Relaxed surfaces of LiEuCu2Ge2 (P-3m1)

Miller indices refer to the conventional cell with roughly a = 4.2 Å, c = 7.0 Å. A slab's termination, or an adsorbate's site, needn't be the most stable one. Unless it was free, the lattice is the bulk crystal's, which may come from another functional.

A (0001) slab (8 Cu, 4 Eu, 8 Ge and 4 Li atoms), relaxed in r2SCAN:
24
Lattice="4.1679 0 0 0 7.2225 0 0 0 29.2849" pbc="T T F"
Eu 0 7.181 7.918
Ge 0 2.433 9.749
Ge 2.084 5.945 9.707
Cu 2.084 1.189 10.066
Cu 0 4.807 10.211
Li 2.084 3.601 11.12
Li 0 7.222 11.216
Cu 2.084 6.003 12.244
Cu 0 2.45 12.269
Ge 2.084 1.223 12.561
Ge 0 4.827 12.702
Eu 0 0.041 14.621
Eu 2.084 3.594 14.664
Ge 2.084 6.03 16.583
Ge 0 2.412 16.726
Cu 2.084 1.185 17.016
Cu 0 4.854 17.04
Li 2.084 3.636 18.068
Li 0 0.035 18.166
Cu 2.084 6.051 19.073
Cu 0 2.445 19.22
Ge 2.084 1.202 19.537
Ge 0 4.912 19.577
Eu 2.084 3.677 21.368

A (01-11) slab (16 Cu, 8 Eu, 16 Ge and 8 Li atoms), relaxed in r2SCAN:
48
Lattice="8.069 0 0 2.1529 8.053 0 0 0 28.269" pbc="T T F"
Li 3.303 5.59 7.764
Cu 4.058 3.2 8.702
Cu 5.148 7.286 8.709
Ge 4.558 0.944 9.144
Ge 5.578 4.979 9.096
Eu 7.3 2.373 9.279
Eu 8.315 6.397 9.373
Ge 1.926 3.849 9.459
Ge 2.972 7.786 9.452
Cu 2.38 1.52 10.144
Cu 3.429 5.557 10.363
Li 4.291 3.165 11.069
Li 5.359 7.2 11.079
Cu 6.297 4.786 11.439
Cu 5.238 0.761 11.493
Ge 6.61 2.563 12.399
Ge 7.661 6.567 12.423
Eu 1.349 3.952 12.506
Eu 2.413 7.986 12.49
Ge 3.074 1.337 12.645
Ge 4.162 5.357 12.704
Cu 4.431 3.117 13.602
Cu 5.491 7.173 13.606
Li 5.374 0.72 14.146
Li 6.455 4.746 14.123
Cu 7.397 2.349 14.667
Cu 8.491 6.346 14.663
Ge 7.667 0.109 15.565
Ge 8.755 4.129 15.624
Eu 2.41 1.514 15.763
Eu 3.5 5.533 15.778
Ge 6.32 6.952 15.845
Ge 5.219 2.904 15.87
Cu 5.532 0.68 16.829
Cu 6.591 4.706 16.776
Li 7.538 2.302 17.2
Li 8.623 6.319 17.19
Cu 2.483 7.962 17.906
Cu 1.379 3.947 18.125
Ge 1.833 1.617 18.81
Ge 2.94 5.733 18.817
Eu 5.666 7.122 18.895
Eu 4.528 3.094 18.99
Ge 7.271 4.522 19.126
Ge 6.25 0.488 19.173
Cu 7.771 2.266 19.567
Cu 8.834 6.234 19.559
Li 2.609 7.93 20.505

A (01-12) slab (20 Cu, 10 Eu, 20 Ge and 10 Li atoms), relaxed in r2SCAN:
60
Lattice="8.3388 0 0 0.0098 9.9983 0 0 0 26.687" pbc="T T F"
Ge 4.168 7.366 7.829
Ge 8.337 7.366 7.829
Li 4.164 0.06 8.149
Li 8.333 0.06 8.149
Eu 2.083 5.113 8.307
Eu 6.252 5.113 8.307
Cu 2.084 8.264 8.429
Cu 6.253 8.264 8.429
Cu 2.081 1.753 8.775
Cu 6.25 1.753 8.775
Ge 4.167 2.875 8.78
Ge 8.336 2.875 8.78
Ge 2.091 9.872 10.196
Ge 6.261 9.872 10.196
Cu 4.167 1.158 10.622
Cu 8.336 1.158 10.622
Cu 4.171 4.219 10.853
Cu 8.34 4.219 10.853
Eu 4.175 7.644 10.885
Eu 8.344 7.644 10.885
Li 2.084 2.712 10.962
Li 6.254 2.712 10.962
Ge 2.088 5.359 11.465
Ge 6.257 5.359 11.465
Ge 4.168 2.494 12.704
Ge 8.338 2.494 12.704
Eu 2.083 0.217 13.344
Eu 6.252 0.217 13.344
Cu 2.085 3.613 13.311
Cu 6.254 3.613 13.311
Li 4.172 5.216 13.344
Li 8.342 5.216 13.344
Cu 2.09 6.82 13.376
Cu 6.26 6.82 13.376
Ge 0.007 7.939 13.983
Ge 4.177 7.939 13.983
Ge 2.088 5.074 15.222
Ge 6.257 5.074 15.222
Li 2.091 7.721 15.725
Li 6.261 7.721 15.725
Eu 4.17 2.788 15.802
Eu 8.339 2.788 15.802
Cu 4.174 6.214 15.834
Cu 8.344 6.214 15.834
Cu 0.008 9.275 16.065
Cu 4.178 9.275 16.065
Ge 2.084 0.561 16.491
Ge 6.253 0.561 16.491
Ge 0.009 7.558 17.907
Ge 4.178 7.558 17.907
Cu 2.094 8.68 17.912
Cu 6.264 8.68 17.912
Cu 2.092 2.168 18.258
Cu 6.261 2.168 18.258
Eu 2.092 5.32 18.38
Eu 6.262 5.32 18.38
Li 0.002 0.375 18.538
Li 4.171 0.375 18.538
Ge 0.008 3.067 18.858
Ge 4.177 3.067 18.858

A (11-22) slab (24 Cu, 12 Eu, 24 Ge and 12 Li atoms), relaxed in r2SCAN:
72
Lattice="7.2225 0 0 0.0158 16.1435 0 0 0 25.8737" pbc="T T F"
Ge 2.356 4.898 7.879
Ge 2.363 12.969 7.879
Li 7.204 5.903 8.308
Li 7.212 13.974 8.308
Cu 4.64 5.134 8.371
Cu 4.648 13.205 8.371
Eu 3.579 1.955 8.466
Eu 3.587 10.027 8.466
Cu 2.58 6.877 9.137
Cu 2.588 14.948 9.137
Ge 4.918 7.317 9.2
Ge 4.926 15.389 9.2
Ge 6.057 3.542 9.422
Ge 6.065 11.613 9.422
Cu 1.178 3.885 9.737
Cu 1.186 11.956 9.737
Eu 0.04 0.814 10.266
Eu 0.048 8.886 10.266
Li 3.559 4.788 10.45
Li 3.567 12.859 10.45
Cu 6.015 5.728 10.741
Cu 6.023 13.8 10.741
Ge 1.195 6.064 10.948
Ge 1.203 14.136 10.948
Ge 2.429 2.488 11.295
Ge 2.437 10.56 11.295
Cu 4.847 2.815 11.454
Cu 4.855 10.887 11.454
Li 7.225 3.761 12.057
Eu 3.652 7.796 12.065
Li 7.233 11.833 12.057
Eu 3.66 15.867 12.065
Cu 2.389 4.729 12.641
Cu 2.396 12.8 12.641
Ge 4.822 4.977 12.77
Ge 4.83 13.048 12.77
Ge 6.028 1.482 13.104
Ge 6.036 9.554 13.104
Cu 1.238 1.73 13.233
Cu 1.246 9.802 13.233
Li 3.624 2.698 13.817
Eu 7.206 6.735 13.809
Li 3.632 10.77 13.817
Eu 7.214 14.807 13.809
Cu 6.002 3.644 14.42
Cu 6.01 11.716 14.42
Ge 1.198 3.971 14.579
Ge 1.206 12.043 14.579
Ge 2.432 0.395 14.926
Ge 2.44 8.467 14.926
Cu 4.835 0.731 15.133
Cu 4.843 8.803 15.133
Li 0.068 1.671 15.424
Li 0.076 9.743 15.424
Eu 3.587 5.645 15.608
Eu 3.595 13.717 15.608
Cu 2.449 2.574 16.137
Cu 2.456 10.646 16.137
Ge 4.793 2.917 16.452
Ge 4.8 10.989 16.452
Ge 5.939 7.213 16.674
Cu 1.055 7.654 16.736
Ge 5.947 15.285 16.674
Cu 1.063 15.726 16.736
Eu 0.048 4.504 17.408
Eu 0.056 12.576 17.408
Cu 6.209 1.325 17.502
Cu 6.217 9.397 17.502
Li 3.645 0.556 17.566
Li 3.653 8.628 17.566
Ge 1.271 1.561 17.994
Ge 1.279 9.633 17.994

A (10-12) slab (20 Cu, 10 Eu, 20 Ge and 10 Li atoms), relaxed in r2SCAN:
60
Lattice="8.3388 0 0 0.0039 9.9926 0 0 0 27.2206" pbc="T T F"
Cu 0.012 7.351 8.085
Cu 4.181 7.351 8.085
Li 0.011 4.692 8.34
Li 4.18 4.692 8.34
Ge 2.093 2.894 8.558
Ge 6.262 2.894 8.558
Eu 2.093 9.748 8.638
Eu 6.263 9.748 8.638
Ge 2.096 6.657 8.738
Ge 6.266 6.657 8.738
Cu 0.008 2.219 9.452
Cu 4.177 2.219 9.452
Cu 2.097 4.737 10.183
Cu 6.266 4.737 10.183
Ge 0.007 0.277 10.882
Ge 4.176 0.277 10.882
Li 2.094 2.167 11.149
Li 6.264 2.167 11.149
Eu 0.013 7.15 11.113
Eu 4.182 7.15 11.113
Ge 0.013 4.006 11.234
Ge 4.182 4.006 11.234
Cu 2.096 9.709 12.033
Cu 6.266 9.709 12.033
Cu 0.011 2.055 12.731
Cu 4.18 2.055 12.731
Ge 2.097 7.675 13.376
Ge 6.266 7.675 13.376
Eu 2.096 4.562 13.61
Eu 6.266 4.562 13.61
Li 0.014 9.558 13.61
Li 4.183 9.558 13.61
Ge 2.096 1.448 13.844
Ge 6.265 1.448 13.844
Cu 0.012 7.068 14.49
Cu 4.182 7.068 14.49
Cu 2.1 9.407 15.187
Cu 6.27 9.407 15.187
Ge 0.011 5.117 15.987
Ge 4.18 5.117 15.987
Eu 0.011 1.973 16.108
Eu 4.18 1.973 16.108
Li 2.098 6.956 16.071
Li 6.268 6.956 16.071
Ge 0.016 8.846 16.338
Ge 4.186 8.846 16.338
Cu 2.096 4.386 17.037
Cu 6.265 4.386 17.037
Cu 0.015 6.904 17.769
Cu 4.185 6.904 17.769
Ge 2.096 2.466 18.482
Ge 6.266 2.466 18.482
Eu 2.103 9.368 18.583
Eu 6.273 9.368 18.583
Ge 2.1 6.229 18.663
Ge 6.27 6.229 18.663
Li 0.013 4.431 18.881
Li 4.182 4.431 18.881
Cu 0.012 1.772 19.136
Cu 4.181 1.772 19.136

A (01-11) slab (8 Cu, 4 Eu, 8 Ge and 4 Li atoms, net moment 0.2 μB), relaxed in r2SCAN with the first 10 atoms held:
24
Lattice="4.1679 0 0 -2.084 7.7953 0 0 0 27.7016" pbc="T T F"
Cu 2.084 4.85 11.5
Ge 0 5.73 12.398
Eu 0 0.276 12.533
Ge 2.084 2.616 12.669
Cu 0 3.497 13.567
Li 2.084 5.008 14.135
Cu 0 6.519 14.702
Ge 2.084 7.399 15.6
Eu 2.084 1.945 15.736
Ge 0 4.286 15.871
Li 2.084 1.788 7.748
Cu 0 3.122 8.677
Ge 2.084 4.114 9.145
Ge 0 0.865 9.367
Eu 0 6.38 9.369
Cu 2.084 1.838 10.322
Li 0 3.305 11.058
Cu 2.084 5.17 16.791
Li 0 6.676 17.195
Cu 0 0.269 18.078
Ge 2.084 1.341 18.703
Eu 0 3.565 18.975
Ge 2.084 5.852 19.162
Cu 0 6.933 19.532

A (11-20) slab (20 Cu, 10 Eu, 20 Ge and 10 Li atoms), relaxed in r2SCAN:
60
Lattice="7.2225 0 0 0.0158 13.8249 0 0 0 23.7958" pbc="T T F"
Li 0 0 7.7
Ge 4.89 1.453 7.729
Eu 0.004 3.456 7.672
Ge 2.341 5.459 7.729
Li 0.008 6.912 7.7
Ge 4.897 8.365 7.729
Eu 0.012 10.369 7.672
Ge 2.349 12.372 7.729
Cu 2.592 0.891 7.905
Cu 4.639 6.021 7.905
Cu 2.6 7.804 7.905
Cu 4.647 12.934 7.905
Ge 1.189 1.456 9.754
Eu 3.615 3.456 9.767
Ge 6.041 5.457 9.754
Ge 1.197 8.368 9.754
Eu 3.623 10.369 9.767
Ge 6.049 12.369 9.754
Cu 6.019 1.076 9.851
Cu 1.211 5.836 9.851
Cu 6.027 7.989 9.851
Cu 1.219 12.749 9.851
Li 3.611 0 9.981
Li 3.619 6.912 9.981
Li 0 0 11.898
Cu 2.362 1.137 11.898
Ge 4.792 1.463 11.898
Eu 0.004 3.456 11.898
Ge 2.438 5.449 11.898
Cu 4.868 5.775 11.898
Li 0.008 6.912 11.898
Cu 2.37 8.05 11.898
Ge 4.8 8.375 11.898
Eu 0.012 10.369 11.898
Ge 2.446 12.362 11.898
Cu 4.876 12.688 11.898
Li 3.611 0 13.815
Li 3.619 6.912 13.815
Cu 6.019 1.076 13.945
Cu 1.211 5.836 13.945
Cu 6.027 7.989 13.945
Cu 1.219 12.749 13.945
Ge 1.189 1.456 14.041
Eu 3.615 3.456 14.029
Ge 6.041 5.457 14.041
Ge 1.197 8.368 14.041
Eu 3.623 10.369 14.029
Ge 6.049 12.369 14.041
Cu 2.592 0.891 15.891
Cu 4.639 6.021 15.891
Cu 2.6 7.804 15.891
Cu 4.647 12.934 15.891
Li 0 0 16.096
Ge 4.89 1.453 16.067
Eu 0.004 3.456 16.124
Ge 2.341 5.459 16.067
Li 0.008 6.912 16.096
Ge 4.897 8.365 16.067
Eu 0.012 10.369 16.124
Ge 2.349 12.372 16.067

A (12-33) slab (20 Cu, 10 Eu, 20 Ge and 10 Li atoms), relaxed in r2SCAN with the first 21 atoms held:
60
Lattice="8.0761 0 0 -1.0856 10.9759 0 0 0 27.5114" pbc="T T F"
Cu 3.385 3.499 11.565
Eu 0.266 9.525 11.995
Cu 6.309 4.576 12.425
Ge 3.069 8.217 12.534
Li 5.388 2.111 12.582
Ge 6.621 6.981 12.63
Cu 3.38 10.622 12.739
Eu 1.347 5.673 13.169
Cu 7.39 0.723 13.599
Ge 4.149 4.365 13.708
Ge 7.701 3.129 13.804
Li 5.383 9.235 13.756
Cu 4.461 6.77 13.913
Eu 2.428 1.821 14.343
Cu -0.691 7.847 14.772
Ge 5.23 0.513 14.882
Li 6.463 5.383 14.929
Ge -0.38 10.253 14.977
Cu 5.541 2.918 15.087
Eu 2.422 8.945 15.516
Cu 0.389 3.995 15.946
Li 2.263 6.537 7.888
Ge 4.302 0.482 8.089
Cu 2.954 9.125 8.127
Eu 6.159 10.138 8.489
Li 3.261 2.754 8.917
Ge 4.541 7.561 8.954
Ge 0.81 8.666 8.994
Cu 2.301 0.027 9.268
Cu 4.074 5.271 9.31
Eu 7.229 6.221 9.676
Cu 5.281 1.312 10.12
Ge 1.891 4.888 10.121
Ge 5.555 3.684 10.257
Cu 2.364 7.31 10.355
Li 3.276 9.803 10.391
Eu 0.272 2.381 10.817
Cu 5.246 8.397 11.181
Ge 3.09 1.111 11.289
Ge 5.585 10.812 11.469
Li 4.285 5.992 11.554
Li 7.553 1.495 15.964
Ge 5.19 7.642 16.055
Ge 0.677 6.386 16.224
Cu 5.521 10.051 16.278
Eu 3.512 5.109 16.696
Li -0.592 8.654 17.112
Cu 1.377 0.207 17.311
Ge 1.876 2.626 17.306
Ge 6.312 3.78 17.28
Cu 6.574 6.166 17.41
Eu 4.567 1.291 17.904
Cu 7.823 2.181 18.203
Cu 1.453 7.425 18.256
Ge 1.923 9.726 18.428
Ge 6.187 10.881 18.498
Li 0.521 4.751 18.604
Eu 4.607 8.31 19.038
Cu -0.224 9.386 19.33
Ge -0.548 7.044 19.446

A (21-33) slab (20 Cu, 10 Eu, 20 Ge and 10 Li atoms, net moment 0.1 μB), relaxed in r2SCAN with the first 23 atoms held:
60
Lattice="8.069 0 0 1.0724 10.9772 0 0 0 27.8957" pbc="T T F"
Cu 8.76 10.214 11.832
Ge 2.85 2.877 11.943
Eu 5.648 8.935 12.186
Ge 7.373 4.017 12.428
Cu 2.536 7.657 12.54
Li 0.54 1.52 12.773
Cu 7.685 6.361 13.006
Ge 2.848 10 13.118
Eu 4.573 5.082 13.361
Ge 6.299 0.163 13.603
Cu 1.462 3.803 13.715
Li 8.607 8.644 13.948
Cu 6.611 2.507 14.181
Ge 1.774 6.147 14.293
Eu 3.499 1.228 14.535
Ge 6.297 7.287 14.778
Cu 1.46 10.927 14.889
Li 7.533 4.79 15.122
Cu 6.609 9.631 15.356
Ge 0.7 2.293 15.467
Eu 3.497 8.352 15.71
Ge 5.222 3.434 15.952
Cu 8.454 7.073 16.064
Ge 2.864 8.147 8.024
Eu 7.902 9.489 8.651
Cu 3.03 10.464 8.713
Ge 1.823 4.604 9.048
Li 2.701 2.107 9.078
Cu 4.874 8.465 9.179
Cu 1.538 6.891 9.524
Ge 5.197 10.745 9.607
Eu 6.729 5.611 9.781
Ge 0.376 0.767 9.977
Cu 3.774 4.375 10.369
Ge 3.822 6.75 10.529
Li 2.62 9.143 10.604
Cu 0.728 3.065 10.671
Eu 5.707 1.846 11.043
Cu 2.523 0.543 11.313
Ge 8.334 7.886 11.27
Li 1.575 5.383 11.657
Li 6.483 0.924 16.248
Cu 5.579 5.767 16.604
Ge 8.837 9.406 16.634
Eu 2.407 4.468 16.87
Cu 7.369 3.238 17.223
Li 6.505 8.147 17.317
Ge 5.251 10.55 17.26
Cu 4.378 1.919 17.603
Ge 7.743 5.52 17.892
Eu 1.299 0.68 18.059
Ge 4.005 6.622 18.289
Cu 7.498 10.374 18.38
Li 5.405 4.197 18.812
Cu 4.414 8.904 18.815
Ge 6.414 1.749 18.859
Cu 6.18 6.759 19.199
Eu 1.293 7.793 19.235
Li 4.482 0.381 19.912
Ge 6.446 8.948 20.024

A (10-11) slab (16 Cu, 8 Eu, 16 Ge and 8 Li atoms), relaxed in r2SCAN:
48
Lattice="8.0761 0 0 2.151 8.0535 0 0 0 28.2571" pbc="T T F"
Li 7.907 0.045 7.642
Ge 7.099 2.436 8.258
Ge 8.186 6.413 8.271
Eu 4.066 3.229 9.247
Eu 5.186 7.24 9.302
Cu 6.001 0.553 9.384
Cu 1.041 1.874 9.377
Cu 7.125 4.56 9.37
Cu 2.146 5.908 9.381
Ge 1.216 3.992 10.444
Ge 2.278 8.022 10.445
Li 6.954 2.458 10.978
Li 8.04 6.476 10.983
Ge 4.624 0.929 11.327
Ge 5.703 4.939 11.327
Cu 6.862 0.325 12.497
Eu 1.872 1.658 12.522
Cu 7.944 4.348 12.491
Eu 2.949 5.683 12.519
Cu 4.96 2.99 12.557
Cu 6.043 7.011 12.558
Ge 7.152 2.403 13.723
Ge 8.232 6.429 13.726
Li 4.835 0.867 14.131
Li 5.917 4.889 14.124
Ge 3.6 3.353 14.532
Ge 4.671 7.38 14.53
Eu 7.803 0.072 15.737
Cu 5.792 2.766 15.699
Eu 8.88 4.098 15.733
Cu 6.86 6.799 15.698
Cu 2.808 1.407 15.765
Cu 3.891 5.431 15.758
Ge 5.048 0.817 16.929
Ge 6.128 4.827 16.928
Li 3.798 3.298 17.277
Li 4.864 7.333 17.272
Ge 1.459 1.764 17.81
Ge 2.551 5.787 17.812
Cu 3.625 1.196 18.886
Cu 1.636 3.881 18.879
Cu 4.753 5.203 18.873
Cu 2.683 7.901 18.875
Eu 6.686 2.527 19.008
Eu 7.718 6.57 18.953
Ge 3.654 3.321 19.998
Ge 4.718 7.395 19.985
Li 2.846 5.711 20.614

A (0001) slab (8 Cu, 4 Eu, 8 Ge and 4 Li atoms), relaxed in r2SCAN with the first 8 atoms held:
24
Lattice="4.1679 0 0 0 7.2225 0 0 0 27.272" pbc="T T F"
Li 0 0.008 11.186
Li 2.084 3.619 11.186
Cu 0 2.417 12.264
Cu 2.084 6.029 12.264
Ge 2.084 1.214 12.63
Ge 0 4.825 12.63
Eu 0 0.012 14.642
Eu 2.084 3.623 14.642
Eu 0 0.009 7.789
Eu 2.084 3.62 7.789
Ge 0 2.413 9.673
Ge 2.084 6.024 9.673
Cu 2.084 1.211 10.131
Cu 0 4.822 10.131
Ge 0 2.421 16.725
Ge 2.084 6.032 16.725
Cu 2.084 1.215 17.04
Cu 0 4.826 17.04
Li 0 0.014 18.193
Li 2.084 3.625 18.193
Cu 0 2.423 19.157
Cu 2.084 6.034 19.157
Ge 2.084 1.218 19.587
Ge 0 4.829 19.587

A (11-21) slab (24 Cu, 12 Eu, 24 Ge and 12 Li atoms), relaxed in r2SCAN:
72
Lattice="8.069 0 0 -1.6184 12.9246 0 0 0 27.4315" pbc="T T F"
Eu 1.288 11.495 7.781
Ge 1.935 8.553 8.229
Ge 7.156 1.821 8.365
Li 1.077 3.544 8.565
Cu 1.479 6.274 8.732
Li 4.263 9.96 8.672
Cu 4.585 12.612 8.673
Cu 1.02 0.715 9.148
Ge 3.416 4.994 9.135
Ge 6.581 11.402 9.054
Cu 3.756 7.356 9.189
Eu 4.163 2.054 9.647
Eu -0.824 8.441 9.686
Ge -0.162 5.42 10.237
Ge 2.988 11.921 10.288
Cu 7.206 3.132 10.442
Cu 2.313 9.588 10.425
Li 7.032 0.537 10.853
Li 2.102 7.023 10.936
Cu 1.979 4.39 11.025
Cu 5.203 10.863 11.018
Ge 1.3 2.086 11.096
Ge 4.495 8.536 11.126
Eu 5.106 5.504 11.68
Eu 0.252 11.937 11.705
Ge 5.764 2.502 12.304
Ge 0.907 8.936 12.311
Cu 4.981 0.193 12.386
Cu 0.07 6.641 12.385
Li -0.014 4.04 12.74
Li 3.228 10.502 12.724
Cu -0.087 1.417 13.038
Ge 2.281 5.586 13.149
Cu 3.127 7.888 13.058
Ge 5.557 12.035 13.138
Eu 2.957 2.556 13.716
Eu 6.182 9.018 13.716
Ge 6.808 6.001 14.294
Ge 2.015 12.45 14.282
Cu 6.001 3.694 14.394
Cu 1.169 10.148 14.374
Li 5.928 1.071 14.692
Li 1.068 7.534 14.708
Cu 0.933 4.919 15.046
Cu 4.225 11.395 15.047
Ge 0.15 2.61 15.128
Ge 3.389 9.101 15.12
Eu 4.044 6.099 15.727
Eu -0.81 12.532 15.751
Ge 4.614 3.025 16.336
Ge -0.199 9.5 16.305
Cu 3.935 0.721 16.406
Cu 7.162 7.173 16.413
Li 2.194 11.013 16.495
Li 6.951 4.575 16.578
Cu 6.777 1.98 16.989
Cu 1.983 8.448 17.006
Ge 1.308 6.115 17.144
Ge 4.458 12.616 17.194
Eu 5.119 9.595 17.746
Eu 1.751 3.057 17.784
Cu 0.54 10.68 18.242
Ge 2.498 0.118 18.297
Cu 4.894 4.397 18.283
Ge 5.784 6.634 18.378
Cu 2.817 11.762 18.7
Cu -0.289 5.424 18.758
Li 0.033 8.076 18.76
Li 4.837 1.567 18.866
Ge 6.827 3.291 19.066
Ge 2.361 9.483 19.202
Eu 3.008 6.541 19.65
